Relaxed crystal structures

MnBr2·2H2O (C2/m), relaxed in r2SCAN+rVV10:
{"group": "C2/m", "cell": {"a": 7.629, "b": 8.802, "c": 3.842, "beta": 97.34}, "sites": [["Mn", "2a", 0, 0, 0], ["O", "4g", 0, 0.2393, 0], ["H", "8j", 0.0787, 0.305, 0.1527], ["Br", "4i", 0.2501, 0, 0.5495]]}

MnO(OH) (Pmn21), relaxed in r2SCAN+rVV10:
{"group": "Pmn2_1", "cell": {"a": 2.855, "b": 4.44, "c": 5.237}, "sites": [["Mn", "2a", 0, 0.2245, 0.01], ["O", "2a", 0, 0.5072, 0.3892], ["O", "2a", 0, 1.0083, 0.6422], ["H", "2a", 0, 0.3154, 0.495]]}

Mn(OH)3 (Cc), relaxed in r2SCAN+rVV10:
{"group": "Cc", "cell": {"a": 9.214, "b": 5.147, "c": 5.623, "beta": 126.41}, "sites": [["Mn", "4a", 0, 0.2459, 0], ["O", "4a", 0.2494, 0.3956, 0.2577], ["O", "4a", 0.9241, 0.4558, 0.2404], ["O", "4a", 0.0711, 0.9571, 0.2649], ["H", "4a", 0.2423, 0.5026, 0.3935], ["H", "4a", 0.9288, 0.3115, 0.3564], ["H", "4a", 0.1987, 0.9938, 0.4274]]}

Mn(OH)3 (Cc), relaxed in r2SCAN+rVV10:
{"group": "Cc", "cell": {"a": 8.955, "b": 5.238, "c": 5.505, "beta": 123.95}, "sites": [["Mn", "4a", 0, 0.2475, 0], ["O", "4a", 0.2495, 0.3945, 0.2543], ["O", "4a", 0.9249, 0.4367, 0.2243], ["O", "4a", 0.0731, 0.9404, 0.2845], ["H", "4a", 0.2384, 0.4927, 0.3942], ["H", "4a", 0.9152, 0.3005, 0.3346], ["H", "4a", 0.1995, 0.9844, 0.4352]]}

Mn(OH)3 (P63), relaxed in r2SCAN+rVV10:
{"group": "P6_3", "cell": {"a": 5.165, "c": 4.438}, "sites": [["Mn", "2b", "1/3", "2/3", 0], ["O", "6c", 0.0052, 0.3531, 0.2573], ["H", "6c", 0.1107, 0.3033, 0.4095]]}

Mn(OH)3 (P3), relaxed in r2SCAN+rVV10:
{"group": "P3", "cell": {"a": 5.173, "c": 4.444}, "sites": [["Mn", "1b", "1/3", "2/3", 0], ["Mn", "1c", "2/3", "1/3", 0.4937], ["O", "3d", 0.0178, 0.3578, 0.2489], ["O", "3d", 0.0071, 0.6515, 0.7603], ["H", "3d", 0.1227, 0.313, 0.4058], ["H", "3d", 0.9014, 0.7053, 0.9078]]}

MnO(OH) (Pmn21), relaxed in r2SCAN+rVV10:
{"group": "Pmn2_1", "cell": {"a": 2.859, "b": 10.659, "c": 4.5}, "sites": [["Mn", "2a", 0, 0.8891, 0.95], ["Mn", "2a", 0, 0.3782, 0.5375], ["O", "2a", 0, 0.5693, 0.3088], ["O", "2a", 0, 0.0626, 0.2018], ["O", "2a", 0, 0.68, 0.7994], ["O", "2a", 0, 0.1788, 0.7024], ["H", "2a", 0, 0.623, 0.5037], ["H", "2a", 0, 0.143, 0.9113]]}
